Relaxed point defects in CuAsF6 (C2/m)

Each is one defect in a periodic cell, named by the atoms that it adds and removes. Nearby atoms may have rearranged, and its site needn't be the most stable one. Unless it was free, the lattice is the bulk crystal's, which may come from another functional.

One Cu vacancy (As8Cu7F48, charge -1), loosely relaxed in r2SCAN:
63
Lattice="-6.0381 0 8.6927 -9.1213 -5.5312 -0.0012 9.1213 -5.5312 0.0012" pbc="T T T"
Cu 0 -5.532 0
Cu -4.562 -2.766 -0.001
Cu 4.561 -2.765 0.002
F -1.245 -7.078 0.943
F 3.561 -6.853 0.937
F 3.539 -4.197 0.935
F -5.773 -6.781 1.025
F -5.779 -4.28 1.002
F -1.246 -4.083 1.006
F -1.19 -1.597 0.961
F -1.288 -9.56 1.057
F 1.312 -5.542 1.468
F -3.25 -2.775 1.719
F -3.269 -8.26 1.8
F -7.768 -5.52 1.849
As -1.541 -8.297 2.181
As -6.095 -5.519 2.212
As 3.052 -5.528 2.168
As -1.53 -2.77 2.158
F 0.168 -8.264 2.624
F -4.369 -5.513 2.627
F 0.166 -2.833 2.654
F 4.792 -5.511 2.864
F -1.829 -6.984 3.347
F 2.563 -6.86 3.396
F -6.325 -4.255 3.431
F 2.541 -4.202 3.397
F -1.908 -3.995 3.391
F -1.839 -1.52 3.369
F -1.845 -9.454 3.48
F -6.338 -6.749 3.459
Cu -3.019 -5.531 4.347
Cu -7.579 -2.766 4.346
Cu 1.541 -2.766 4.347
Cu -3.019 0 4.346
F 0.302 -4.313 5.237
F -4.193 -1.608 5.215
F -4.202 -9.544 5.324
F -4.13 -7.068 5.303
F -8.581 -6.861 5.296
F 0.291 -6.806 5.263
F -8.601 -4.203 5.297
F -4.207 -4.078 5.347
F -10.831 -5.551 5.83
F -6.205 -8.229 6.039
F -1.669 -5.55 6.066
F -6.206 -2.799 6.07
As -4.509 -8.294 6.535
As -9.091 -5.534 6.525
As 0.057 -5.543 6.483
As -4.498 -2.765 6.514
F 1.729 -5.542 6.85
F -2.769 -2.802 6.895
F -2.789 -8.29 6.974
F -7.351 -5.521 7.225
F -4.751 -1.503 7.639
F -4.85 -9.466 7.732
F -4.792 -6.98 7.687
F -0.261 -6.784 7.692
F -0.267 -4.282 7.67
F -9.578 -6.865 7.759
F -9.6 -4.209 7.755
F -4.794 -3.985 7.751

One interstitial F atom (As8Cu8F49, charge -1), loosely relaxed in r2SCAN:
65
Lattice="-6.0381 0 8.6927 -9.1213 -5.5312 -0.0012 9.1213 -5.5312 0.0012" pbc="T T T"
Cu 0.025 -5.541 0.004
Cu -4.548 -2.775 0.061
Cu 4.207 -2.725 0.147
F -1.121 -7.046 0.846
F 3.9 -4.861 0.839
F -1.133 -9.638 0.927
F -5.222 -6.124 0.862
F 2.528 -2.725 0.896
F -0.948 -1.503 0.918
F -0.974 -4.109 0.999
F 3.151 -7.085 1.231
F -6.053 -3.929 1.302
F -3.32 -8.303 1.486
F -3.139 -2.766 1.463
F -7.639 -5.773 1.643
F 1.495 -5.299 1.593
As -1.588 -8.303 2.082
As 3.112 -5.619 2.179
As -6.031 -5.41 2.217
As -1.428 -2.767 2.172
F 0.127 -8.288 2.745
F 4.716 -5.968 2.821
F -4.435 -5.014 2.852
F 0.271 -2.762 2.861
F -6.036 -6.864 3.188
F 3.055 -4.183 3.174
F -2.011 -9.557 3.328
F -1.989 -6.967 3.253
F -1.908 -1.433 3.344
F -1.932 -4.028 3.413
F 2.415 -6.532 3.525
F -6.737 -4.547 3.588
Cu -7.389 -8.296 4.177
Cu 1.418 -8.292 4.319
Cu -12.102 -5.551 4.344
Cu -2.98 -5.529 4.347
F -4.241 -1.664 5.139
F -3.918 -7.018 5.249
F -8.7 -6.728 5.244
F 0.382 -4.34 5.225
F -3.986 -9.715 5.332
F -4.332 -4.135 5.338
F 0.263 -6.808 5.428
F -8.891 -4.246 5.42
F -6.241 -8.308 5.727
F -6.315 -2.748 5.941
F -10.825 -5.673 6.042
F -1.696 -5.441 6.067
As -4.603 -2.789 6.437
As -4.494 -8.31 6.513
As -9.128 -5.604 6.527
As 0.004 -5.452 6.527
F -2.899 -2.819 6.851
F -7.44 -5.514 7.011
F 1.699 -5.492 6.98
F -2.739 -8.309 7.273
F -4.895 -1.433 7.51
F -9.418 -6.938 7.622
F -0.292 -4.112 7.606
F -5.027 -6.901 7.693
F -5.012 -3.943 7.69
F -5.053 -9.624 7.779
F -0.354 -6.598 7.815
F -9.535 -4.45 7.802
Cu -15.112 -5.549 8.687

One interstitial Cu atom (As8Cu9F48, charge +1), loosely relaxed in r2SCAN:
65
Lattice="-6.0381 0 8.6927 -9.1213 -5.5312 -0.0012 9.1213 -5.5312 0.0012" pbc="T T T"
Cu -0.076 -5.593 0.029
F -5.598 -4.637 0.711
F -0.837 -1.615 0.703
F -1.031 -7.41 0.782
F 3.349 -6.779 0.981
F -1.223 -4.421 1.031
F 3.286 -4.278 0.992
Cu 1.006 -2.888 1.001
F -1.241 -9.818 1.302
F -5.996 -7.04 1.294
F -3.204 -8.319 1.61
F -3.295 -2.723 1.558
F -7.742 -5.368 1.747
F 1.358 -5.563 1.825
As -1.524 -8.332 2.192
As -6.048 -5.491 2.176
As 3.076 -5.55 2.206
As -1.618 -2.804 2.254
F -4.353 -5.663 2.571
F 4.791 -5.512 2.55
F 0.151 -8.336 2.768
F 0.743 -2.608 2.855
F -6.137 -3.969 3.047
F -1.825 -6.852 3.094
F -1.992 -1.238 3.284
F 2.811 -6.782 3.416
F 2.839 -4.321 3.434
F -2.024 -9.265 3.6
F -2.23 -3.991 3.592
F -6.456 -6.334 3.658
Cu -3.037 -11.015 4.345
Cu -3.09 -5.586 4.368
Cu -7.558 -2.819 4.358
Cu -7.437 -8.226 4.49
F -8.641 -4.586 5.066
F 0.375 -4.439 5.142
F -3.932 -1.651 5.119
F -4.001 -7.192 5.291
F 0.321 -6.922 5.405
F -4.131 -9.705 5.546
F -4.121 -4.274 5.533
F -8.897 -7.014 5.612
F -6.186 -2.767 5.802
F -6.204 -8.273 6.014
F -1.644 -5.572 6.082
F -10.763 -5.43 6.076
As -9.067 -5.507 6.513
As 0.067 -5.539 6.475
As -4.461 -2.734 6.454
As -4.503 -8.302 6.619
F -7.363 -5.595 6.937
F 1.779 -5.508 6.871
F -2.748 -2.746 7.198
F -2.826 -8.318 7.26
F -9.226 -4.007 7.418
F -0.181 -4.155 7.552
F -4.862 -1.291 7.551
F -4.9 -6.884 7.664
F -0.231 -6.624 7.822
F -5.053 -9.416 7.923
F -9.484 -6.433 7.96
F -5.027 -3.828 7.969
Cu -10.494 -8.256 8.624
Cu 3.063 -5.533 8.674
Cu -10.535 -2.765 8.686

F in place of one As atom (As7Cu8F49, charge -2), loosely relaxed in r2SCAN:
64
Lattice="-6.0381 0 8.6927 -9.1213 -5.5312 -0.0012 9.1213 -5.5312 0.0012" pbc="T T T"
Cu 4.559 -2.791 0.022
F -0.786 -6.984 0.418
F -0.967 -1.985 0.695
F -1.267 -10.273 0.803
F 3.402 -4.448 0.838
F -5.588 -4.43 0.863
F -5.843 -6.909 1.091
F 3.347 -6.936 1.109
F -3.443 -8.312 1.39
F -1.367 -4.295 1.383
F -3.199 -2.651 1.616
F 1.351 -5.542 1.684
F -7.736 -5.446 1.665
F -1.543 -8.293 2.165
As -6.064 -5.537 2.172
As 3.031 -5.54 2.174
As -1.515 -2.751 2.173
F -4.391 -5.625 2.686
F 4.711 -5.538 2.661
F 0.168 -2.848 2.729
F 0.38 -8.321 2.934
F -1.666 -1.208 2.965
F -6.286 -4.162 3.249
F 2.715 -4.146 3.242
F -6.542 -6.643 3.48
F 2.657 -6.628 3.509
F -1.757 -6.296 3.508
F -2.059 -3.52 3.65
F -2.284 -9.582 3.945
Cu 1.502 -8.305 4.3
Cu -2.977 -5.438 4.417
Cu 1.547 -2.785 4.381
Cu -3.053 -0.019 4.432
F -3.884 -1.638 4.951
F -4.091 -7.419 5.083
F 0.347 -4.468 5.127
F -8.831 -4.471 5.174
F -4.259 -4.46 5.41
F -8.804 -6.941 5.46
F 0.148 -6.94 5.494
F -4.477 -9.818 5.659
F -6.483 -2.752 5.835
F -6.249 -8.15 6.067
F -10.824 -5.634 6.149
F -1.721 -5.448 6.203
As -4.535 -8.289 6.522
As -9.103 -5.542 6.522
As 0.015 -5.532 6.507
As -4.542 -2.77 6.511
F 1.748 -5.614 6.809
F -7.382 -5.447 6.892
F -2.825 -8.434 6.977
F -2.63 -2.815 7.186
F -4.6 -6.763 7.389
F -0.121 -4.122 7.52
F -9.396 -4.142 7.584
F -4.794 -1.069 7.62
F -9.379 -6.619 7.862
F -0.322 -6.59 7.891
F -4.979 -9.16 7.963
F -5.171 -3.904 8.077
Cu -6.031 -5.503 8.609
Cu -6.068 -0.071 8.595
Cu -1.49 -8.276 8.66

F in place of one As atom (As7Cu8F49, charge -6), loosely relaxed in r2SCAN:
64
Lattice="-6.0381 0 8.6927 -9.1213 -5.5312 -0.0012 9.1213 -5.5312 0.0012" pbc="T T T"
Cu 0.004 -11.021 0.02
F -0.789 -6.951 0.233
F 3.264 -4.787 0.626
F -6.048 -6.547 0.739
F -0.883 -1.601 0.674
F -1.117 -9.993 0.968
F -1.031 -4.323 1.016
F -5.974 -4.145 1.122
F 3.159 -7.091 1.363
F -3.404 -2.768 1.49
F -4.227 -8.351 1.658
F 1.312 -5.509 1.945
F -1.525 -8.246 2.143
F -7.809 -5.54 2.092
F -4.33 -5.55 2.247
As 3.035 -5.552 2.184
As -6.069 -5.545 2.17
As -1.507 -2.753 2.168
F 4.757 -5.59 2.431
F 1.163 -8.311 2.684
F 0.383 -2.749 2.845
F 2.913 -4.016 3.013
F -6.165 -6.944 3.217
F -1.914 -6.539 3.345
F -1.942 -1.176 3.273
F -6.094 -4.539 3.603
F 2.798 -6.319 3.743
F -2.147 -3.887 3.705
F -2.187 -9.599 4.068
Cu -7.563 -8.286 4.344
Cu -3.023 -5.535 4.337
Cu 6.022 -5.546 4.415
Cu -7.434 -2.788 4.381
F -4.019 -1.63 4.883
F -4.006 -7.137 5
F -9.073 -6.768 5.244
F 0.272 -4.412 5.175
F -8.972 -4.284 5.332
F 0.203 -6.887 5.422
F -4.399 -9.985 5.473
F -4.197 -4.438 5.469
F -6.458 -8.246 5.882
F -6.556 -2.816 6.046
F -1.704 -5.537 6.251
As -4.528 -8.284 6.518
As -9.093 -5.554 6.521
F -10.842 -5.504 6.472
As 0.029 -5.535 6.518
As -4.534 -2.747 6.508
F -7.346 -5.596 6.558
F 1.762 -5.541 6.782
F -2.548 -2.746 6.99
F -2.602 -8.365 7.137
F -4.601 -6.531 7.571
F -0.163 -4.185 7.613
F -4.873 -1.066 7.595
F -9.223 -6.822 7.708
F -9.116 -4.335 7.792
F -0.206 -6.668 7.853
F -5.039 -9.438 8.026
F -4.985 -3.836 8.124
Cu -5.904 -5.471 8.599
Cu -10.626 -2.785 8.687
Cu -1.683 -2.784 8.672

Cu in place of one F atom (As8Cu9F47, charge -2), loosely relaxed in r2SCAN:
64
Lattice="-6.0381 0 8.6927 -9.1213 -5.5312 -0.0012 9.1213 -5.5312 0.0012" pbc="T T T"
Cu -0.071 -5.563 0.025
Cu -0.083 -0.16 0.015
F -1.022 -7.08 0.813
F -5.708 -6.864 0.795
F -5.51 -4.153 0.794
F 3.176 -6.764 0.942
F 3.242 -4.283 0.918
F -0.926 -1.693 0.853
F -1.118 -9.944 1.05
F -1.144 -4.339 1.129
Cu 1.192 -9.641 1.457
F -3.307 -8.261 1.548
F -3.292 -2.731 1.454
As -6.155 -5.551 2.033
F 1.344 -5.485 1.991
As 3.079 -5.504 2.156
As -1.552 -2.828 2.241
As -1.621 -8.279 2.252
F 4.82 -5.53 2.316
F -4.466 -5.663 2.525
F 0.692 -8.331 2.812
F 0.26 -2.836 2.943
F -6.559 -6.873 3.268
F -2.027 -6.802 3.346
F -1.977 -1.288 3.329
F 2.954 -6.71 3.415
F 2.982 -4.247 3.374
F -6.26 -4.274 3.503
F -2.267 -9.522 3.616
F -2.192 -4.001 3.604
Cu -7.542 -8.308 4.341
Cu -3.184 -5.54 4.345
Cu -7.377 -2.832 4.419
Cu -3.103 -0.052 4.369
F -4.083 -7.163 5.126
F -8.953 -4.336 5.183
F 0.36 -4.335 5.229
F -3.969 -1.593 5.17
F -8.965 -6.803 5.272
F 0.396 -6.83 5.279
F -4.136 -9.878 5.455
F -4.201 -4.341 5.455
F -6.379 -8.312 5.868
F -6.382 -2.73 6.015
F -1.63 -5.604 6.051
F -10.799 -5.524 6.323
As -4.523 -8.297 6.53
As 0.063 -5.558 6.46
As -9.064 -5.528 6.465
F -7.328 -5.535 6.622
As -4.507 -2.822 6.615
F 1.768 -5.521 6.875
F -2.641 -8.189 7.109
F -2.633 -2.885 7.178
F -5.003 -6.799 7.687
F -0.203 -6.778 7.726
F -9.179 -6.731 7.74
F -0.244 -4.295 7.67
F -9.149 -4.249 7.653
F -4.889 -1.319 7.812
F -5.129 -4.028 8.026
F -5.018 -9.615 8.161
Cu -10.53 -8.283 8.638
Cu -1.41 -8.248 8.615

Cu in place of one F atom (As8Cu9F47, charge -4), loosely relaxed in r2SCAN:
64
Lattice="-6.0381 0 8.6927 -9.1213 -5.5312 -0.0012 9.1213 -5.5312 0.0012" pbc="T T T"
Cu -0.023 -5.52 0.013
F -0.965 -1.858 0.564
F -1.015 -7.108 0.726
F 3.242 -4.489 0.713
F -5.471 -4.431 0.73
F -5.868 -7.031 1.093
F -1.193 -4.394 1.136
F -1.046 -10.254 1.231
F 3.104 -6.926 1.153
F -3.331 -2.749 1.503
F -3.272 -8.213 1.566
Cu -8.28 -4.704 1.85
F 1.365 -5.428 2.052
As -6.176 -5.498 2.155
As 3.104 -5.48 2.153
F 4.845 -5.534 2.237
As -1.52 -2.794 2.185
As -1.566 -8.23 2.25
F -4.452 -5.71 2.55
F 0.479 -2.704 2.75
F 0.771 -8.401 2.767
F -1.882 -6.706 3.191
F 3.11 -4.037 3.152
F -1.874 -1.022 3.275
F -5.987 -4.029 3.395
F -6.484 -6.613 3.635
F 2.988 -6.462 3.599
F -2.226 -3.988 3.63
F -2.337 -9.277 3.729
Cu -7.573 -8.288 4.32
Cu -3.178 -5.568 4.345
Cu 6.063 -5.517 4.356
Cu -7.373 -2.767 4.386
F -8.923 -4.55 5.004
F -3.992 -7.257 5.057
F 0.451 -4.287 5.109
F -3.848 -1.645 5.069
F 0.417 -6.979 5.263
F -4.24 -9.989 5.479
F -9.111 -6.973 5.498
F -4.259 -4.44 5.51
F -6.419 -8.335 5.837
F -1.771 -5.554 5.907
F -6.4 -2.735 6.014
F -10.828 -5.406 6.349
As 0.003 -5.543 6.449
As -9.09 -5.511 6.467
As -4.473 -2.82 6.548
As -4.569 -8.348 6.555
F -7.353 -5.61 6.6
F 1.804 -5.565 6.938
F -2.704 -8.321 7.212
F -2.634 -2.823 7.17
F -9.05 -4.05 7.436
F -4.725 -1.246 7.647
F -4.955 -6.714 7.651
F -0.319 -4.105 7.692
F -0.473 -6.778 7.828
F -9.284 -6.48 7.92
F -5.109 -3.934 8.039
F -5.154 -9.547 8.128
Cu -6.085 -0.228 8.564
Cu -10.554 -8.251 8.689
Cu -10.573 -2.777 8.678

Cu in place of one F atom (As8Cu9F47, charge +1, atomic moments summing to 1 μB), loosely relaxed in r2SCAN:
64
Lattice="-6.0381 0 8.6927 -9.1213 -5.5312 -0.0012 9.1213 -5.5312 0.0012" pbc="T T T"
Cu -0.016 -5.508 0.095
F -0.804 -1.768 0.57
F 3.531 -4.502 0.739
F -5.751 -4.518 0.823
F -1.124 -7.323 0.909
F -5.906 -6.963 1.094
F -1.151 -10.081 1.166
F 3.358 -6.944 1.166
F -1.14 -4.285 1.173
F -3.336 -2.889 1.355
F -3.46 -8.145 1.572
F 1.436 -5.48 1.708
F -7.77 -5.539 1.85
As 3.143 -5.503 2.141
As -1.513 -2.768 2.135
As -6.022 -5.587 2.176
As -1.807 -8.184 2.273
F -4.315 -5.639 2.504
F 4.851 -5.54 2.59
F 0.367 -2.849 2.786
F 0.494 -8.564 3.009
Cu -9.446 -4.776 3.048
F 2.926 -4.066 3.112
F -1.914 -6.627 3.166
F -6.184 -4.213 3.256
F -6.363 -6.659 3.515
F 2.761 -6.504 3.543
F -1.566 -0.594 3.512
F -2.157 -3.962 3.652
Cu 1.501 -2.826 4.307
Cu -3.056 -10.949 4.425
Cu 1.713 -8.152 4.404
Cu -3.081 -5.437 4.395
F -3.948 -6.934 5.12
F 0.333 -4.539 5.069
F -8.743 -4.595 5.163
F -4.111 -1.732 5.154
F -4.202 -9.776 5.283
F 0.159 -6.98 5.457
F -8.943 -7.016 5.626
F -4.323 -4.166 5.551
F -6.482 -8.294 5.803
F -6.265 -2.666 6.024
F -1.705 -5.473 6.142
F -10.837 -5.503 6.194
As 0.009 -5.543 6.47
As -4.548 -2.723 6.532
As -4.629 -8.264 6.55
As -9.133 -5.58 6.603
F 1.725 -5.61 6.782
F -7.437 -5.598 7.039
F -2.847 -2.775 7.044
F -2.732 -8.295 7.243
F -9.305 -4.105 7.535
F -0.136 -4.104 7.48
F -4.786 -1.262 7.488
F -5.044 -6.735 7.786
F -5.215 -9.617 7.896
F -0.305 -6.551 7.864
F -5.009 -3.72 7.893
F -9.535 -6.559 8.003
Cu 2.998 -5.612 8.611
Cu -1.523 -2.799 8.592
Cu -1.503 -8.321 8.651

Cu in place of one As atom (As7Cu9F48, charge -4, atomic moments summing to 4 μB), loosely relaxed in r2SCAN:
64
Lattice="-6.0381 0 8.6927 -9.1213 -5.5312 -0.0012 9.1213 -5.5312 0.0012" pbc="T T T"
Cu -0.051 -11.012 0.019
Cu -0.053 -5.583 0.019
Cu -4.485 -8.299 0.077
F -1.088 -9.714 0.839
F -1.088 -6.905 0.811
F -1.11 -4.189 0.836
F -1.096 -1.368 0.812
F -5.836 -4.363 0.878
F 3.313 -4.364 0.879
F -5.914 -6.844 1.007
F 3.225 -6.848 1.013
F -3.451 -2.779 1.544
F -3.37 -8.317 1.567
F -7.799 -5.51 1.91
F 1.326 -5.478 1.879
Cu -1.51 -8.297 2.176
As -6.072 -5.536 2.168
As 3.049 -5.528 2.17
As -1.513 -2.765 2.172
F -4.344 -5.562 2.427
F 4.772 -5.578 2.46
F 0.359 -8.279 2.769
F 0.425 -2.752 2.797
F -6.231 -4.227 3.33
F 2.874 -4.209 3.327
F -1.933 -9.691 3.535
F -1.934 -6.877 3.506
F -6.307 -6.708 3.46
F 2.782 -6.694 3.46
F -1.933 -4.161 3.531
F -1.921 -1.345 3.507
Cu -2.977 -11.011 4.323
Cu 1.465 -8.297 4.268
Cu -2.977 -5.581 4.322
Cu 1.543 -2.766 4.346
F -4.14 -9.726 5.177
F -4.123 -6.895 5.155
F 0.264 -4.377 5.205
F -4.032 -4.207 5.19
F -4.025 -1.347 5.169
F -8.909 -6.829 5.327
F -8.84 -4.337 5.254
F 0.178 -6.857 5.379
F -6.438 -2.782 5.758
F -6.475 -8.311 5.903
F -10.825 -5.504 6.243
F -1.703 -5.491 6.276
As -4.531 -8.297 6.519
As -9.092 -5.536 6.516
As 0.031 -5.529 6.517
As -4.531 -2.765 6.518
F -7.359 -5.567 6.788
F 1.765 -5.567 6.756
F -2.583 -8.283 7.131
F -2.621 -2.75 7.276
F -9.275 -4.241 7.704
F -0.115 -4.201 7.654
F -9.344 -6.732 7.779
F -0.202 -6.683 7.826
F -5.035 -1.327 7.843
F -4.938 -9.702 7.88
F -4.924 -6.864 7.857
F -5.048 -4.179 7.863
Cu -1.481 -8.297 8.689

Cu in place of one As atom (As7Cu9F48, charge -2), loosely relaxed in r2SCAN:
64
Lattice="-6.0381 0 8.6927 -9.1213 -5.5312 -0.0012 9.1213 -5.5312 0.0012" pbc="T T T"
Cu -0.056 -11.027 0.021
Cu -0.059 -5.575 0.023
Cu -4.549 -2.768 0.012
Cu -4.524 -8.298 0.059
F -0.966 -9.682 0.878
F -0.992 -6.909 0.891
F -5.726 -4.284 0.942
F -1.205 -1.521 0.945
F -5.758 -6.795 0.976
F 3.364 -6.802 0.966
F 3.359 -4.3 0.953
F -1.197 -4.04 0.978
F -3.319 -8.308 1.435
F -7.776 -5.528 1.719
F 1.345 -5.526 1.745
F -3.252 -2.773 1.703
Cu -1.513 -8.298 2.169
As -6.074 -5.537 2.171
As 3.048 -5.527 2.174
As -1.509 -2.765 2.172
F -4.371 -5.543 2.621
F 4.753 -5.531 2.599
F 0.231 -2.757 2.643
F 0.293 -8.286 2.904
F -6.422 -6.787 3.402
F 2.738 -6.758 3.39
F -6.39 -4.276 3.364
F 2.733 -4.254 3.381
F -1.821 -4.008 3.398
F -1.827 -1.49 3.366
F -2.031 -9.685 3.451
F -2.058 -6.912 3.459
Cu -2.962 -11.019 4.316
Cu 1.501 -8.298 4.281
Cu -2.969 -5.564 4.315
Cu 1.526 -2.764 4.333
F -4.005 -4.209 5.171
F -4.009 -1.313 5.177
F -4.204 -9.535 5.313
F -4.214 -7.053 5.32
F -8.768 -6.815 5.31
F 0.334 -6.776 5.31
F -8.781 -4.306 5.295
F 0.381 -4.269 5.296
F -6.424 -2.768 5.75
F -6.249 -8.305 6.038
F -10.804 -5.532 6.081
F -1.678 -5.516 6.069
As -4.532 -8.298 6.514
As -9.092 -5.536 6.514
As 0.03 -5.528 6.514
As -4.53 -2.765 6.518
F -2.813 -8.291 6.994
F -7.381 -5.537 6.953
F 1.736 -5.542 6.963
F -2.639 -2.763 7.283
F -4.843 -9.543 7.71
F -4.853 -7.062 7.718
F -9.402 -6.763 7.739
F -0.322 -6.788 7.734
F -9.414 -4.256 7.721
F -0.274 -4.284 7.722
F -5.052 -4.218 7.858
F -5.058 -1.323 7.862

Cu in place of one As atom (As7Cu9F48, charge -3, atomic moments summing to 1 μB), relaxed in r2SCAN:
64
Lattice="-6.0381 0 8.6927 -9.1213 -5.5312 -0.0012 9.1213 -5.5312 0.0012" pbc="T T T"
Cu -0.087 -5.593 0.034
Cu -0.019 -0.018 0.04
Cu 4.511 -2.781 0.08
F -1.101 -4.143 0.554
F -0.819 -9.509 0.676
F 3.37 -4.647 0.695
F -5.735 -4.489 0.782
F -1.175 -6.812 1.011
F -1.248 -1.093 1.042
F -6.006 -6.92 1.224
F 3.084 -7.04 1.273
F -3.45 -8.432 1.478
F -3.376 -2.786 1.538
F 1.327 -5.355 1.876
F -7.769 -5.356 1.951
Cu -1.488 -8.299 2.129
As -6.056 -5.463 2.206
As 3.034 -5.545 2.17
As -1.52 -2.742 2.183
F 4.754 -5.682 2.441
F -4.337 -5.59 2.463
F 0.423 -8.146 2.909
F 0.459 -2.571 2.901
F 3.03 -4.042 3.08
F -6.112 -4.006 3.182
F -1.818 -9.82 3.253
F -1.962 -4.263 3.405
F -2.064 -1.541 3.53
F -2.107 -7.047 3.6
F -6.336 -6.435 3.643
F 2.679 -6.427 3.638
Cu -2.978 -10.92 4.201
Cu -7.503 -8.283 4.339
Cu -3.017 -5.621 4.346
Cu 1.491 -8.304 4.369
F -8.688 -4.728 5.002
F -3.848 -9.34 5.062
F 0.375 -4.578 5.064
F -4.001 -4.202 5.15
F -4.093 -0.945 5.168
F -4.148 -6.83 5.446
F -9.033 -7.118 5.577
F 0.077 -6.986 5.593
F -6.323 -8.45 5.781
F -6.557 -2.965 5.907
F -10.793 -5.455 6.09
F -1.689 -5.363 6.216
As -9.098 -5.604 6.465
As 0.023 -5.496 6.516
As -4.444 -8.346 6.551
As -4.617 -2.781 6.557
F -7.396 -5.773 6.811
F 1.732 -5.643 6.816
F -2.512 -8.202 7.14
F -9.172 -4.096 7.349
F -2.761 -2.705 7.345
F -0.046 -4.015 7.444
F -4.947 -4.232 7.635
F -4.8 -10.188 7.663
F -9.515 -6.482 7.923
F -0.328 -6.418 7.969
F -5.002 -6.896 8.068
F -5.275 -1.719 8.066
Cu -10.53 -2.751 8.683

As in place of one F atom (As9Cu8F47, charge -2), loosely relaxed in r2SCAN:
64
Lattice="-6.0381 0 8.6927 -9.1213 -5.5312 -0.0012 9.1213 -5.5312 0.0012" pbc="T T T"
Cu -4.465 -2.756 0.003
Cu -0.242 -5.505 0.063
Cu -9.24 -5.547 0.284
F -5.719 -6.912 0.729
F -5.717 -4.331 0.677
F -1.155 -9.616 0.841
F -1.369 -6.838 0.913
F 3.22 -6.793 0.929
F -1.311 -4.06 0.9
F -1.648 -1.431 0.877
F 3.13 -4.305 0.976
F -3.229 -8.392 1.623
F -3.967 -5.614 1.806
F -3.421 -2.841 1.774
F 1.245 -5.639 1.906
As -5.694 -5.609 1.973
As 2.976 -5.571 2.17
As -1.675 -2.735 2.233
As -1.565 -8.209 2.304
F 1.226 -9.101 2.437
As -8.138 -5.576 2.424
F 4.699 -5.5 2.435
F 1.149 -2.031 2.462
F -5.435 -4.329 3.24
F -5.456 -6.88 3.265
F 2.841 -6.838 3.379
F 2.733 -4.364 3.434
F -2.101 -9.671 3.503
F -2.151 -4.154 3.508
F -2.217 -1.345 3.52
F -2.329 -7.01 3.553
Cu -7.246 -7.994 4.19
Cu -7.187 -3.167 4.163
Cu -3.284 -5.463 4.342
Cu 5.925 -5.465 4.418
F 0.464 -6.683 5.154
F -8.968 -4.306 5.214
F -4.107 -9.411 5.333
F -9.001 -6.797 5.253
F 0.498 -4.205 5.329
F -4.197 -1.218 5.421
F -4.136 -4.056 5.451
F -4.158 -6.817 5.553
F -6.305 -8.199 5.913
F -1.572 -5.468 5.938
F -6.467 -2.874 5.875
F -10.885 -5.488 6.256
As 0.106 -5.529 6.409
As -9.153 -5.529 6.462
As -4.59 -8.219 6.632
F -7.413 -5.562 6.679
As -4.596 -2.747 6.693
F 1.766 -5.575 6.982
F -2.887 -8.205 7.277
F -2.745 -2.85 7.254
F -0.307 -6.853 7.517
F -5.047 -9.565 7.692
F -9.336 -6.754 7.699
F -0.26 -4.362 7.705
F -9.286 -4.245 7.658
F -5.144 -7.04 7.888
F -5.152 -4.159 7.915
F -5.125 -1.361 8.236
Cu -1.371 -2.865 8.68

As in place of one Cu atom (As9Cu7F48, charge +2), loosely relaxed in r2SCAN:
64
Lattice="-6.0381 0 8.6927 -9.1213 -5.5312 -0.0012 9.1213 -5.5312 0.0012" pbc="T T T"
Cu 4.531 -8.292 0.006
Cu -0.029 -5.533 0
Cu 4.534 -2.767 0.003
As -9.145 -5.529 0.121
F -0.891 -1.509 0.497
F -1.292 -10.059 0.853
F -0.834 -7.119 0.875
F -5.592 -6.894 0.946
F -5.578 -4.201 0.913
F 3.376 -6.786 1.026
F 3.384 -4.311 0.987
F -1.035 -4.201 1.147
F -3.186 -8.205 1.433
F -3.191 -2.751 1.426
F -8.265 -5.586 1.659
F 1.359 -5.532 1.722
As -5.961 -5.531 2.21
As 3.041 -5.527 2.21
As -1.519 -8.201 2.253
As -1.548 -2.814 2.276
F 4.721 -5.512 2.706
F -4.294 -5.516 2.821
F 0.176 -2.739 2.95
F 0.208 -8.379 2.956
F -1.987 -1.27 3.228
F -1.865 -6.802 3.291
F -6.514 -6.833 3.437
F 2.704 -6.738 3.436
F 2.708 -4.267 3.396
F -6.503 -4.186 3.407
F -2.158 -9.443 3.506
F -2.112 -3.882 3.566
Cu -2.993 -11.025 4.392
Cu -7.544 -8.284 4.36
Cu -3.022 -5.555 4.413
Cu -7.535 -2.794 4.371
F -4.069 -7.346 5.032
F 0.243 -4.363 5.184
F -3.952 -1.815 5.155
F 0.245 -6.859 5.31
F -8.773 -4.383 5.274
F -8.784 -6.861 5.417
F -4.334 -4.264 5.419
F -4.189 -9.727 5.732
F -6.163 -8.269 6.025
F -1.764 -5.579 6.036
F -6.135 -2.664 6.001
F -10.79 -5.573 6.102
As -0.052 -5.545 6.444
As -4.47 -8.173 6.517
As -9.084 -5.546 6.538
As -4.443 -2.867 6.473
F 1.639 -5.521 6.831
F -2.757 -3.082 6.942
F -2.769 -8.113 6.985
F -7.377 -5.52 6.968
F -4.764 -6.617 7.285
F -4.525 -1.503 7.529
F -0.365 -4.247 7.594
F -0.369 -6.717 7.717
F -9.379 -4.236 7.661
F -9.388 -6.715 7.799
F -4.954 -3.914 7.789
F -4.843 -8.933 8.026
